Relaxed structures: ScGeTe3

In ScGeTe3, every Sc atom was replaced by Y, Dy or Lu. Each began in the structure of ScGeTe3, and the atoms and the lattice relaxed within its symmetry.

ScGeTe3 (P-31m), relaxed in rVV10 (our DFT code):
{"group": "P-31m", "cell": {"a": 7.188, "c": 7.111}, "sites": [["Ge", "2e", 0, 0, 0.1721], ["Sc", "2c", "1/3", "2/3", 0], ["Te", "6k", 0, 0.3554, 0.2658]]}

ScGeTe3 (P-31m), relaxed in rev-vdW-DF2 (CP2K):
{"group": "P-31m", "cell": {"a": 7.148, "c": 7.148}, "sites": [["Ge", "2e", 0, 0, 0.1701], ["Sc", "2c", "1/3", "2/3", 0], ["Te", "6k", 0, 0.3571, 0.2635]]}

YGeTe3 (P-31m), relaxed in r2SCAN+D3(BJ) (our DFT code):
{"group": "P-31m", "cell": {"a": 7.31, "c": 7.286}, "sites": [["Ge", "2e", 0, 0, 0.1651], ["Te", "6k", 0, 0.339, 0.2675], ["Y", "2c", "1/3", "2/3", 0]]}

YGeTe3 (P-31m), relaxed in HSE06+D3(BJ) (our DFT code):
{"group": "P-31m", "cell": {"a": 7.175, "c": 7.0}, "sites": [["Ge", "2e", 0, 0, 0.1711], ["Te", "6k", 0, 0.342, 0.2798], ["Y", "2c", "1/3", "2/3", 0]]}

DyGeTe3 (P-31m), spin-polarized, relaxed in HSE06+D3(BJ) (our DFT code):
{"group": "P-31m", "cell": {"a": 7.087, "c": 7.117}, "sites": [["Dy", "2c", "1/3", "2/3", 0], ["Ge", "2e", 0, 0, 0.1698], ["Te", "6k", 0, 0.3449, 0.2848]]}

LuGeTe3 (P-31m), relaxed in r2SCAN+D3(BJ) (our DFT code):
{"group": "P-31m", "cell": {"a": 7.214, "c": 7.254}, "sites": [["Ge", "2e", 0, 0, 0.1653], ["Lu", "2c", "1/3", "2/3", 0], ["Te", "6k", 0, 0.3441, 0.2644]]}

LuGeTe3 (P-31m), relaxed in HSE06+D3(BJ) (our DFT code):
{"group": "P-31m", "cell": {"a": 7.108, "c": 6.977}, "sites": [["Ge", "2e", 0, 0, 0.1712], ["Lu", "2c", "1/3", "2/3", 0], ["Te", "6k", 0, 0.3456, 0.2769]]}

LuGeTe3 (P-31m), relaxed in rev-vdW-DF2 (CP2K):
{"group": "P-31m", "cell": {"a": 7.266, "c": 7.269}, "sites": [["Ge", "2e", 0, 0, 0.1682], ["Lu", "2c", "1/3", "2/3", 0], ["Te", "6k", 0, 0.3498, 0.2674]]}

YGeTe3 (P-31m), held on the lattice of ScGeTe3, relaxed in rVV10 (our DFT code):
{"group": "P-31m", "cell": {"a": 7.188, "c": 7.116}, "sites": [["Ge", "2e", 0, 0, 0.1727], ["Te", "6k", 0, 0.3483, 0.2839], ["Y", "2c", "1/3", "2/3", 0]]}

YGeTe3 (P-31m), held on the lattice of ScGeTe3, relaxed in r2SCAN+D3(BJ) (our DFT code):
{"group": "P-31m", "cell": {"a": 7.083, "c": 7.154}, "sites": [["Ge", "2e", 0, 0, 0.1679], ["Te", "6k", 0, 0.3446, 0.2792], ["Y", "2c", "1/3", "2/3", 0]]}

YGeTe3 (P-31m), held on the lattice of ScGeTe3, relaxed in HSE06+D3(BJ) (our DFT code):
{"group": "P-31m", "cell": {"a": 6.964, "c": 6.878}, "sites": [["Ge", "2e", 0, 0, 0.1734], ["Te", "6k", 0, 0.3473, 0.29], ["Y", "2c", "1/3", "2/3", 0]]}
